Relaxed structures from a DFT study of one Au atom on free-standing graphene with a four-atom hole (one C and its three neighbours)

They can include metastable forms and reference structures, such as a clean host or a free molecule. Learned potentials proposed many of the starting structures, and made any amorphous part.

A slab (AuC68, net moment 1 μB), relaxed in r2SCAN+rVV10:
69
Lattice="14.7285 0 0 -7.3642 12.7552 0 0 0 14" pbc="T T F"
C 7.362 0.003 0.036
C 9.803 -0.001 0.037
Au -0.024 0.655 0.027
C 2.471 1.312 0.031
C 12.232 1.342 0.034
C 4.928 1.406 0.034
C 7.359 1.425 0.037
C 9.788 1.414 0.037
C 1.325 2.085 0.028
C 3.7 2.082 0.032
C 6.141 2.139 0.036
C 8.574 2.143 0.038
C 11.008 2.101 0.036
C 13.384 2.104 0.03
C -1.24 3.493 0.027
C 1.232 3.482 0.026
C 3.687 3.518 0.03
C 11.029 3.532 0.033
C 6.14 3.566 0.034
C 8.579 3.57 0.036
C -0.001 4.204 0.025
C 2.464 4.225 0.027
C 12.256 4.234 0.029
C 4.914 4.268 0.032
C 7.359 4.295 0.035
C 9.804 4.276 0.033
C 0.001 5.621 0.024
C -2.467 5.66 0.027
C 2.465 5.654 0.026
C 4.924 5.706 0.03
C 7.362 5.731 0.033
C 9.8 5.711 0.031
C -1.228 6.348 0.024
C 1.23 6.347 0.024
C -3.693 6.398 0.028
C 3.691 6.395 0.028
C 6.149 6.457 0.031
C 8.577 6.459 0.031
C -3.689 7.825 0.027
C -1.222 7.767 0.025
C 1.228 7.768 0.026
C 3.693 7.824 0.029
C 6.161 7.915 0.031
C 8.573 7.913 0.03
C -2.442 8.487 0.026
C 0.003 8.479 0.026
C 2.448 8.49 0.028
C -4.913 8.578 0.029
C 4.918 8.577 0.031
C 7.37 8.699 0.031
C -2.426 9.901 0.028
C 0.004 9.902 0.029
C 2.437 9.907 0.031
C -4.891 10.01 0.029
C 4.904 10.012 0.032
C 7.38 10.264 0.031
C -3.622 10.609 0.03
C -1.209 10.617 0.03
C 1.216 10.619 0.032
C 3.635 10.618 0.034
C 6.049 10.84 0.033
C -6.016 10.871 0.03
C -3.669 12.011 0.032
C -1.221 12.037 0.033
C 1.22 12.04 0.036
C 3.669 12.023 0.036
C -4.926 12.596 0.032
C 4.904 12.642 0.035
C -2.444 12.747 0.033

A slab (AuC68), relaxed in r2SCAN+rVV10:
69
Lattice="14.7285 0 0 -7.3642 12.7552 0 0 0 14" pbc="T T F"
C 2.082 1.206 5.902
C 4.801 1.391 5.908
C 7.363 1.413 5.913
C 9.92 1.389 5.927
C 3.495 2.02 5.902
C -0.785 2.087 5.911
C 0.855 2.088 5.894
C 6.088 2.108 5.912
C 8.635 2.108 5.923
C -1.144 3.498 5.889
C 1.169 3.509 5.874
C 3.607 3.466 5.891
C 6.117 3.531 5.911
C 8.613 3.531 5.925
C 11.122 3.469 5.926
C -2.396 4.199 5.898
C 2.408 4.207 5.873
C 4.871 4.22 5.897
C 9.856 4.222 5.922
C 0.009 4.293 5.868
C 7.365 4.251 5.917
C -2.441 5.644 5.886
C 0.002 5.684 5.858
C 2.446 5.651 5.862
C 4.907 5.67 5.887
C 7.365 5.692 5.91
C 9.822 5.672 5.911
C -3.678 6.377 5.898
C -1.23 6.379 5.868
C 1.233 6.381 5.853
C 3.681 6.378 5.869
C 6.145 6.426 5.897
C 8.582 6.428 5.91
C -3.696 7.813 5.895
C -1.231 7.794 5.868
C 1.229 7.794 5.852
C 3.693 7.812 5.862
C 6.166 7.898 5.891
C 8.56 7.902 5.906
C -2.459 8.501 5.884
C -0.001 8.504 5.86
C 2.455 8.497 5.854
C -4.929 8.57 5.903
C 4.925 8.566 5.873
C 7.362 8.719 5.901
C -2.45 9.918 5.889
C -0.001 9.925 5.87
C 2.443 9.911 5.86
C -4.922 10 5.905
C 4.91 9.989 5.875
C 7.361 10.349 5.902
C -3.659 10.616 5.901
C -1.228 10.634 5.885
C 1.225 10.631 5.87
C 3.651 10.6 5.869
C -6.004 10.961 5.907
C 5.984 10.97 5.895
C -3.757 12.017 5.906
C -1.25 12.049 5.897
C 1.256 12.047 5.889
C 3.763 11.997 5.891
C 5.163 12.392 5.911
C -5.131 12.474 5.907
C -2.522 12.738 5.905
C 2.53 12.73 5.9
C 0.003 12.752 5.901
C 12.695 1.174 6.034
C 11.21 2.031 5.952
Au 12.695 1.184 8.148

A slab (AuC68, net moment 1 μB), relaxed in r2SCAN+rVV10:
69
Lattice="14.7285 0 0 -7.3642 12.7552 0 0 0 14" pbc="T T F"
Au 0.7 0 7.027
C 4.954 0.043 7.012
C 7.385 0 6.993
C 2.622 0.166 7.029
C 12.406 1.179 6.993
C 7.421 1.423 6.984
C 9.868 1.37 6.982
C 2.627 1.544 7.026
C 5 1.46 7.002
C 11.127 1.999 6.988
C 13.506 2.019 7.005
C 1.343 2.109 7.03
C 8.65 2.117 6.979
C 3.825 2.222 7.008
C 6.218 2.158 6.986
C -1.207 3.439 7.011
C 1.259 3.497 7.016
C 8.632 3.541 6.978
C 11.093 3.458 6.994
C 3.753 3.613 6.995
C 6.192 3.582 6.977
C 0.003 4.193 7.015
C 9.857 4.228 6.987
C 12.291 4.192 7.006
C 2.486 4.253 7.002
C 4.968 4.312 6.979
C 7.408 4.283 6.973
C -2.471 5.634 7.012
C -0.023 5.613 7.013
C 2.453 5.665 6.994
C 4.93 5.718 6.973
C 7.375 5.713 6.973
C 9.814 5.676 6.993
C -1.255 6.344 7.016
C 1.2 6.342 7.003
C 3.675 6.39 6.98
C 6.145 6.434 6.97
C 8.58 6.433 6.985
C 11.027 6.383 7.008
C -3.737 7.825 7.014
C -1.278 7.774 7.017
C 1.172 7.756 6.999
C 3.644 7.804 6.977
C 6.104 7.857 6.973
C 8.529 7.886 6.992
C -2.507 8.51 7.02
C -0.057 8.477 7.009
C 2.391 8.466 6.986
C 4.862 8.539 6.973
C 7.278 8.628 6.984
C 9.755 8.579 7.009
C -2.519 9.939 7.021
C -0.063 9.904 7.005
C 2.364 9.874 6.983
C -5.017 10.026 7.017
C 4.81 9.955 6.976
C 7.204 10.121 6.993
C -1.272 10.635 7.013
C 1.162 10.605 6.992
C 3.557 10.562 6.977
C -3.739 10.668 7.023
C 8.45 10.737 7.013
C 5.881 10.878 6.984
C 1.225 12.02 6.988
C 3.672 11.954 6.981
C -3.66 12.096 7.023
C -1.215 12.059 7.006
C 5.013 12.41 6.987
C 2.474 12.708 6.983

A slab (AuC68, net moment 1 μB), relaxed in r2SCAN+rVV10:
69
Lattice="14.7285 0 0 -7.3642 12.7552 0 0 0 14" pbc="T T F"
C 4.887 0.029 6.997
C 7.373 0.004 7
C 2.478 0.117 6.997
C 12.553 1.242 6.999
C 4.893 1.442 6.997
C 7.396 1.418 6.997
C 9.918 1.38 6.999
C 2.39 1.495 7
C 11.199 2.031 6.999
C -1.007 2.104 7
C 6.15 2.131 6.996
C 8.655 2.103 6.996
C 1.11 2.193 7.001
C 3.662 2.176 6.998
C -1.158 3.509 7.001
C 6.152 3.545 6.995
C 8.633 3.518 6.994
C 11.125 3.469 6.998
C 1.199 3.572 7.002
C 3.679 3.576 6.998
C -2.408 4.214 7
C 7.39 4.238 6.994
C 9.869 4.207 6.995
C 0 4.306 7.004
C 2.447 4.271 7.001
C 4.918 4.263 6.997
C 9.83 5.642 6.995
C -2.448 5.65 7
C -0.016 5.699 7.004
C 2.439 5.684 7.003
C 4.906 5.673 6.998
C 7.369 5.659 6.994
C -1.249 6.396 7.003
C 1.211 6.399 7.004
C 3.672 6.383 7.001
C 6.132 6.37 6.996
C 8.591 6.369 6.994
C 11.044 6.366 6.997
C -3.712 7.798 6.997
C -1.264 7.814 7.003
C 1.197 7.807 7.005
C 3.658 7.8 7.003
C 6.105 7.787 6.998
C 8.556 7.805 6.995
C -2.495 8.522 7
C -0.036 8.519 7.005
C 2.422 8.5 7.005
C 4.884 8.503 7.001
C 7.305 8.511 6.997
C 9.778 8.513 6.995
C -4.978 9.95 6.996
C -2.509 9.949 6.999
C -0.039 9.936 7.004
C 2.412 9.912 7.006
C 4.861 9.932 7.003
C 7.254 9.96 6.998
C 1.195 10.632 7.005
C 3.624 10.594 7.005
C 8.496 10.566 6.995
C -3.736 10.659 6.998
C -1.266 10.651 7.001
C 5.999 10.723 7
C 1.244 12.044 7.003
C 3.738 11.994 7.003
C -3.734 12.088 6.997
C -1.243 12.067 6.999
Au -6.802 12.448 6.998
C 5.043 12.542 7
C 2.508 12.727 7.002

A slab (C68, net moment 1 μB), relaxed in r2SCAN+rVV10:
68
Lattice="14.7285 0 0 -7.3642 12.7552 0 0 0 14" pbc="T T F"
C 7.364 0.01 0.029
C 2.083 1.218 0.03
C 12.639 1.219 0.032
C 4.802 1.403 0.029
C 7.363 1.427 0.03
C 9.923 1.403 0.031
C 3.496 2.031 0.03
C 11.23 2.032 0.032
C -0.873 2.094 0.032
C 0.868 2.092 0.031
C 6.088 2.122 0.03
C 8.636 2.123 0.031
C -1.165 3.504 0.032
C 1.163 3.507 0.03
C 3.605 3.477 0.029
C 6.115 3.544 0.03
C 8.61 3.544 0.032
C 11.121 3.478 0.033
C -2.408 4.215 0.033
C 2.406 4.215 0.029
C 4.871 4.233 0.03
C 9.855 4.233 0.033
C 0 4.294 0.031
C 7.363 4.265 0.031
C -2.446 5.659 0.033
C -0.001 5.687 0.03
C 2.444 5.66 0.029
C 4.906 5.683 0.03
C 7.363 5.706 0.032
C 9.82 5.683 0.034
C -3.68 6.391 0.034
C -1.232 6.388 0.031
C 1.232 6.388 0.029
C 3.68 6.391 0.029
C 6.145 6.439 0.031
C 8.582 6.44 0.033
C -3.697 7.827 0.033
C -1.232 7.803 0.03
C 1.231 7.805 0.029
C 3.696 7.827 0.029
C 6.166 7.913 0.031
C 8.561 7.913 0.033
C -2.458 8.512 0.031
C 0.001 8.515 0.029
C 2.458 8.513 0.029
C -4.928 8.583 0.033
C 4.927 8.583 0.03
C 7.364 8.731 0.032
C -2.448 9.929 0.03
C 0.001 9.938 0.029
C 2.449 9.931 0.029
C -4.92 10.013 0.032
C 4.919 10.013 0.031
C 7.362 10.36 0.032
C -3.655 10.626 0.031
C -1.226 10.646 0.029
C 1.226 10.647 0.029
C 3.656 10.626 0.03
C -5.995 10.978 0.032
C 5.998 10.975 0.032
C -3.757 12.028 0.03
C 3.757 12.031 0.031
C -1.252 12.062 0.029
C 1.251 12.062 0.029
C -5.13 12.477 0.031
C 5.124 12.484 0.032
C -2.523 12.75 0.029
C 2.52 12.751 0.03
